Relaxed structures: amorphous Ge37As20Se43

A learned potential made each cell by melting and quenching, and set its density. DFT then relaxed only the atoms.

A cell of the glass (As16Ge30Se35), relaxed in r2SCAN-D3:
81
Lattice="13.0843 0 0 0 13.0843 0 0 0 13.0843" pbc="T T T"
Se 1.477 8.324 0.117
Se 6.584 10.567 0.21
Ge 3.366 6.778 0.281
Se 0.913 1.581 0.377
Se 8.261 2.384 0.489
Ge 4.454 11.319 0.837
Se 11.476 4.775 0.918
Ge 6.726 8.33 1.16
As 13.038 11.2 1.602
Se 4.892 0.398 1.779
As 12.297 0.452 1.812
Ge 9.468 3.9 1.895
As 1.512 2.908 2.269
Ge 5.76 5.019 2.269
As 3.157 10.072 2.472
As 3.798 6.512 2.75
Ge 9.335 12.445 2.807
Se 8.043 5.609 2.868
Se 9.281 9.947 2.88
As 12.557 4.24 3.025
Se 12.499 7.693 3.113
As 5.042 8.594 3.124
Ge 6.841 12.887 3.144
Ge 11.594 9.906 3.175
Ge 1.111 0.768 3.442
As 5.022 2.974 3.511
Se 10.631 2.917 3.732
Ge 3.143 12.227 4
Se 7.168 2.047 4.072
Se 6.011 11.44 4.908
Se 9.586 12.871 5.233
Se 13.014 1.465 5.459
Ge 12.936 7.909 5.451
As 6.819 6.744 5.584
Se 12.028 10.232 5.583
Ge 1.481 11.004 5.619
Se 9.144 7.562 5.848
Ge 4.864 3.548 5.9
Se 2.219 8.633 6.01
Se 3.421 5.439 6.161
Ge 7.798 11.844 6.442
Ge 12.614 5.53 6.575
Ge 6.911 4.562 6.92
Se 9.056 3.48 7.016
Ge 1.569 1.123 7.116
As 4.064 1.563 7.134
Se 5.837 8.263 7.155
Ge 7.978 9.371 7.312
Ge 10.316 6.328 7.699
Se 1.535 11.91 7.832
Ge 6.772 0.425 8.117
Ge 1.22 8.667 8.381
As 3.284 5.508 8.582
Se 10.335 11.773 8.646
Se 0.87 6.085 8.672
Se 10.99 8.451 8.824
As 10.916 0.962 8.938
Ge 8.619 1.967 8.898
Ge 3.26 3.013 8.982
Se 0.97 2.303 9.115
Se 6.522 4.963 9.253
Ge 8.592 6.148 9.547
Ge 8.729 8.725 9.628
Se 3.275 8.905 9.703
Se 6.596 12.183 10.121
Ge 8.725 11.199 10.358
Se 4.573 2.192 10.763
Se 12.93 10.409 10.76
Se 9.939 5.085 11.234
Ge 12.272 7.855 11.154
Ge 9.192 2.751 11.334
As 11.195 1.181 11.414
Ge 2.126 9.863 11.517
Se 3.018 11.944 12.095
Se 2.317 4.956 12.175
As 5.469 7.189 12.295
Se 9.89 12.396 12.328
As 4.039 3.415 12.785
Se 10.468 8.567 12.751
Ge 11.591 10.617 12.81
As 6.067 4.906 12.895

A cell of the glass (As16Ge29Se34), relaxed in r2SCAN-D3:
79
Lattice="12.9742 0 0 0 12.9742 0 0 0 12.9742" pbc="T T T"
Ge 5.469 4.084 0.238
Se 7.7 10.546 0.497
Ge 9.364 1.503 0.705
Ge 10.236 10.529 0.776
Se 5.569 6.421 0.864
As 1.776 1.812 1.028
Se 1.02 8.073 1.045
As 12.532 2.807 1.05
Se 5.186 0.803 1.167
Se 9.356 3.744 1.544
Se 4.36 9.796 1.526
As 11.546 0.577 1.551
As 2.8 3.947 1.716
Se 8.864 7.118 2.317
Ge 2.153 9.671 2.333
Se 1.368 11.855 2.441
Ge 5.157 2.972 2.509
Ge 6.792 5.596 2.819
Ge 2.244 6.342 2.782
Ge 7.144 10.914 2.782
Ge 4.746 11.825 2.908
Se 8.751 12.635 3.211
Se 11.454 9.639 3.697
Se 0.105 5.868 3.881
Ge 7.806 8.65 3.878
Ge 11.73 0.556 4.102
Se 0.916 1.76 4.369
Se 5.644 7.466 4.409
Ge 12.931 8.077 4.745
Se 2.155 9.095 4.735
Ge 1.528 11.752 4.97
As 5.695 0.887 5.198
Ge 8.174 0.502 5.343
Se 10.11 2.104 5.264
As 11.935 11.362 5.385
Se 3.238 3.998 5.752
Se 8.894 7.76 5.854
Se 7.175 4.15 5.994
Ge 6.907 6.521 6.244
Ge 1.314 2.705 6.563
Ge 5.19 2.9 6.576
Se 8.595 11.71 6.778
As 4.431 12.471 6.81
Se 12.177 7.99 7.018
Se 5.372 10.246 7.141
Se 12.411 4.08 7.18
Se 2.657 6.7 7.546
Ge 11.001 2.187 7.659
Se 12.419 0.239 7.917
Se 6.402 7.28 8.404
Ge 1.106 8.27 8.375
Se 1.767 10.543 8.415
As 1.543 1.18 8.534
Ge 5.605 0.214 8.811
Se 4.903 2.54 8.914
Ge 8.058 12.774 8.886
Ge 4.022 10.165 9.111
As 4.339 6.332 9.249
Ge 8.988 2.17 9.359
As 10.596 10.515 9.456
Se 8.256 10.699 10.081
As 1.103 3.021 10.171
Ge 10.665 8.097 10.226
Se 0.263 7.798 10.554
Se 4.192 8.299 10.621
Se 4.477 11.987 10.558
Se 10.78 4.693 10.959
As 10.329 1.057 11.261
Ge 12.032 2.746 11.584
As 7.085 3.171 11.592
Ge 11.026 11.578 11.575
As 2.754 2.088 11.706
Ge 1.595 9.686 11.792
Se 0.418 11.839 11.904
As 3.252 4.443 12.296
Ge 8.813 4.839 12.434
As 7.193 0.904 12.616
Se 10.662 8.272 12.706
Ge 8.173 7.557 12.868

A cell of the glass (As16Ge30Se35), relaxed in r2SCAN-D3:
81
Lattice="13.0843 0 0 0 13.0843 0 0 0 13.0843" pbc="T T T"
Se 5.608 8.764 0.045
Ge 9.566 3.977 0.055
Se 12.024 12.394 0.422
Se 6.411 12.622 0.501
As 9.86 6.304 0.698
As 3.171 3.161 0.813
Se 12.699 8.895 0.931
Ge 7.214 10.316 0.874
Ge 10.874 10.325 0.895
Ge 1.238 1.235 1.033
Se 2.888 5.541 1.147
Se 2.803 12.504 1.347
Ge 6.488 4.016 1.658
As 8.53 2.673 1.837
As 4.943 2.188 2.23
Ge 10.281 5.728 2.973
Se 12.648 4.925 3.189
Se 10.133 10.834 3.2
As 10.633 0.102 3.421
Se 6.925 5.602 3.39
Ge 7.693 10.235 3.429
As 2.886 5.78 3.553
As 0.721 7.025 3.582
Se 4.084 7.868 3.651
As 8.732 4.06 3.916
Se 0.973 1.588 3.98
Se 6.992 12.588 4.022
Se 10.144 7.702 4.237
Se 4.556 2.74 4.499
Se 0.215 10.735 4.803
Se 3.712 11.889 5.025
Ge 8.882 0.778 5.091
Ge 12.429 13.033 5.239
Ge 12.54 3.443 5.279
Ge 2.903 1.268 5.605
Ge 4.656 7.352 5.934
Ge 0.601 7.077 6.068
Se 6.681 8.592 6.178
As 10.29 6.419 6.289
Ge 5.958 11.872 6.274
Ge 1.979 10.852 6.371
Se 0.943 4.79 6.733
Ge 4.631 5.02 6.966
As 2.564 8.439 6.974
Se 9.386 12.181 6.953
Se 7.066 4.679 7.086
Se 5.995 1.121 7.237
Ge 7.965 6.856 7.213
As 11.766 8.107 7.267
Ge 11.216 0.767 8.163
Se 1.268 12.123 8.239
Ge 7.883 0.347 8.396
Se 2.731 2.583 8.609
Se 10.8 4.921 8.91
Se 9.274 2.094 9.09
As 12.498 6.613 9.172
As 4.668 6.026 9.331
Ge 3.389 8.092 9.342
Se 4.899 9.917 9.34
Se 8.012 7.854 9.361
Ge 3.216 0.163 9.467
Ge 0.361 2.567 9.744
Se 7.303 12.104 10.248
Se 11.085 12.326 10.191
Ge 3.233 4.256 10.291
Ge 9.297 6.16 10.37
Se 11.22 7.675 10.991
Se 1.053 4.512 11.151
Se 1.355 0.758 11.275
As 7.945 4.239 11.283
Ge 0.148 11.593 11.325
Se 2.284 8.583 11.371
Ge 4.204 10.13 11.693
Ge 7.603 0.849 11.801
As 4.704 3.105 11.949
Ge 10.251 0.511 12.146
Se 11.434 2.665 12.382
Ge 4.164 12.678 12.37
Se 9.108 10.023 12.469
As 6.027 5.142 12.572
Ge 12.292 6.626 13.075

A cell of the glass (As16Ge30Se34), relaxed in r2SCAN-D3:
80
Lattice="13.0238 0 0 0 13.0238 0 0 0 13.0238" pbc="T T T"
Ge 8.021 12.279 0.009
Se 10.22 0.287 0.08
Se 6.725 5.063 0.452
As 10.733 6.507 0.504
Ge 7.077 7.401 0.647
Se 9.593 10.089 0.697
Ge 3.503 2.967 0.901
Ge 1.173 8.878 0.864
As 3.172 7.284 0.966
Ge 12.247 3.044 1.507
Se 12.958 0.714 2.047
Se 7.419 0.506 2.24
Ge 5.033 4.707 2.158
Ge 12.622 10.338 2.286
Se 10.104 3.4 2.448
Se 0.708 4.646 2.378
Se 3.745 1.07 2.788
Ge 9.918 0.968 2.922
Se 5.337 10.564 2.908
As 7.765 7.403 2.987
Ge 9.393 9.201 2.957
As 3.945 6.712 3.216
Se 11.572 8.383 3.376
Ge 1.522 0.477 3.814
Se 1.611 10.974 3.906
Ge 7.021 11.877 3.915
Se 6.261 3.753 4.043
Ge 5.755 8.396 3.978
Se 9.066 10.897 4.596
Ge 4.867 1.977 4.768
Ge 9.033 5.46 5.099
Ge 8.983 1.697 5.485
Se 12.71 2.804 5.674
As 6.721 0.478 5.823
Se 2.132 7.965 5.856
Ge 1.639 4.478 6.032
Se 11.244 5.987 6.116
Ge 1.143 10.087 6.225
Ge 1.227 0.918 6.277
Ge 6.33 9.205 6.327
Se 11.848 9.884 6.499
Se 3.263 2.386 6.561
Se 8.008 7.407 6.687
Se 8.427 3.672 6.921
As 4.796 5.535 7.02
Ge 4.268 7.91 7.044
Se 10.4 0.532 7.118
Ge 10.701 4.47 7.862
Ge 12.083 2.309 8.093
Se 2.136 11.158 8.115
As 6.684 12.673 8.177
Ge 7.001 5.849 8.406
Se 1.158 4.683 8.479
Ge 3.292 5.546 8.889
As 11.886 9.853 8.935
Se 6.215 1.854 9.031
As 0.064 12 9.121
Ge 9.079 12.92 9.123
Se 3.094 7.979 9.33
Se 9.66 10.559 9.436
Se 10.689 6.101 9.621
Se 6.899 7.93 9.83
Se 2.382 1.559 10.155
Ge 4.647 1.084 10.642
Se 4.794 11.744 10.763
Ge 10.377 1.447 10.933
Se 4.386 5.033 10.945
Ge 4.917 7.385 10.884
Se 8.842 3.333 11.15
Ge 10.652 4.797 11.643
As 0.163 11.675 11.566
As 1.983 10.044 11.842
As 12.559 3.251 12.079
As 1.661 0.565 12.222
As 9.127 8.08 12.359
Se 12.772 7.387 12.473
Se 5.388 1.889 12.734
As 3.461 11.816 12.776
Ge 1.465 4.813 13.022
As 4.959 8.652 12.976

A cell of the glass (As16Ge29Se34), relaxed in r2SCAN-D3:
79
Lattice="12.9742 0 0 0 12.9742 0 0 0 12.9742" pbc="T T T"
As 5.843 0.568 0.264
Ge 0.566 5.59 0.39
As 9.277 11.319 0.422
Ge 12.349 11.651 0.526
Se 12.793 3.301 0.694
Ge 1.682 12.754 0.67
As 1.991 2.356 0.853
Se 2.949 5.635 0.899
As 7.671 1.963 1.16
Ge 5.404 9.279 1.733
Se 7.986 9.378 1.684
Se 2.295 9.454 1.717
Ge 12.544 7.229 2.058
Ge 12.891 9.718 2.121
Ge 9.132 0.102 2.248
Se 10.204 6.625 2.208
As 5.13 11.67 2.423
Se 11.626 0.455 2.493
As 2.676 11.648 2.671
Ge 7.292 5.098 2.905
Ge 4.831 2.037 3.212
Se 2.271 2.697 3.273
Ge 2.972 5.133 3.492
Ge 9.261 8.57 3.793
As 10.801 3.466 3.974
Se 5.313 4.285 4.244
Se 0.289 6.547 4.233
Se 8.427 3.493 4.413
Ge 10.916 5.872 4.541
Se 12.578 10.069 4.514
Se 7.403 7.149 4.585
As 8.358 0.217 4.717
Ge 12.222 12.406 4.689
Ge 5.264 11.634 4.847
Se 7.579 10.967 5.308
Se 4.971 0.958 5.424
Se 1.32 0.517 5.502
Se 3.541 10.269 5.927
As 10.403 0.205 6.135
As 11.474 2.504 6.163
Ge 9.07 6.331 6.324
As 2.764 4.782 6.556
Se 4.077 6.83 6.91
Ge 2.378 12.009 7.096
As 9.494 8.689 7.307
Se 9.923 3.617 7.597
Ge 1.87 8.154 7.609
Se 0.813 5.668 7.69
Se 4.245 3.468 8.152
Se 11.499 8.091 8.473
Se 0.501 11.488 8.462
Se 4.197 12.667 8.517
Ge 5.202 5.532 8.738
As 7.62 5.728 8.689
As 7.716 8.179 9.138
Ge 10.711 2.417 9.536
Se 0.113 2.317 9.591
Ge 10.192 12.684 9.6
Se 2.895 8.687 9.777
Se 7.762 11.989 9.752
Ge 1.292 4.429 9.945
Se 6.885 2.587 10.102
Ge 10.877 9.856 10.074
As 3.089 0.913 10.247
Ge 1.597 10.537 10.379
Se 4.669 6.046 10.979
Se 9.213 8.002 11.047
Ge 7.53 4.934 11.105
Se 0.018 6.171 11.152
Se 10.009 4 11.374
Ge 4.943 2.133 11.491
Ge 3.268 4.147 11.733
Se 12.787 9.642 11.744
As 3.08 11.965 11.771
Ge 8.734 1.967 11.873
Ge 7.203 11.777 12.048
Se 10.577 0.267 12.095
Se 5.752 9.781 12.166
Ge 7.319 7.813 12.743

A cell of the glass (As16Ge30Se35), relaxed in r2SCAN-D3:
81
Lattice="13.0843 0 0 0 13.0843 0 0 0 13.0843" pbc="T T T"
Ge 9.513 7.505 0.099
Ge 6.606 2.948 0.327
Ge 0.388 6.153 0.343
Ge 3.005 3.319 0.465
Ge 7.661 10.194 0.631
Ge 8.423 1.075 0.819
Se 3.537 8.372 1.15
Se 6.825 12.33 1.223
Ge 6.211 6.711 1.296
Se 7.839 4.669 1.69
Se 0.253 0.456 1.754
Se 4.634 2.227 1.786
Se 1.342 4.429 1.819
As 12.973 8.159 1.791
Ge 12.179 2.629 2.255
Ge 10.621 7.425 2.316
Se 7.193 8.777 2.497
Se 10.429 11.427 2.757
Ge 9.832 1.674 2.882
Ge 3.055 7.3 3.222
Se 11.029 5.27 3.295
Se 4.176 5.168 3.379
Ge 9.02 3.934 3.735
Ge 9.78 9.373 3.772
Se 0.775 7.382 3.863
Se 2.548 12.261 4.427
As 10.502 13.038 4.59
Se 4.173 8.891 4.809
Se 0.824 2.273 5.191
Se 7.383 6.839 5.157
As 8.078 12.958 5.15
As 4.666 13.012 5.308
Ge 5.254 5.722 5.418
As 7.867 10.528 5.36
Se 10.95 8.958 5.874
As 8.933 5.224 5.955
Ge 5.504 10.755 6.019
Ge 1.6 0.285 6.308
Se 5.637 3.583 6.356
Se 10.496 2.384 6.524
Se 12.639 5.578 6.543
As 3.696 7.323 6.566
Ge 12.702 3.257 6.981
Ge 9.311 9.961 7.275
Se 13.033 12.042 7.311
As 3.723 0.826 7.434
As 7.654 0.177 7.627
As 7.432 4.411 7.73
As 5.715 7.938 7.825
Ge 8.7 2.335 8.192
As 5.469 10.352 8.404
As 2.021 9.256 8.647
Ge 11.768 0.593 8.784
Ge 12.831 6.301 8.776
As 9.329 11.925 8.801
As 12.693 8.751 8.926
Se 0.38 2.472 9.031
Se 8.768 8.363 8.981
Ge 3.911 12.165 9.182
Se 1.721 5.392 9.658
Se 5.066 6.701 9.734
Ge 7.599 10.31 9.904
Se 10.966 5.475 9.969
As 1.768 11.339 10.063
Ge 2.811 7.469 10.174
Se 9.219 2.483 10.487
Se 5.289 0.036 10.833
Se 12.643 8.744 11.322
Se 11.852 12.737 11.313
Ge 9.263 0.22 11.514
Se 2.159 1.733 11.846
Ge 11.521 6.665 11.917
Ge 7.349 6.827 11.941
Se 6.369 9.113 11.943
Se 2.553 10.83 12.231
Se 4.154 5.045 12.378
Ge 2.585 6.888 12.568
Ge 12.974 1.249 12.689
Se 11.627 3.137 12.948
Se 9.858 9.913 12.869
Ge 3.851 12.854 12.851
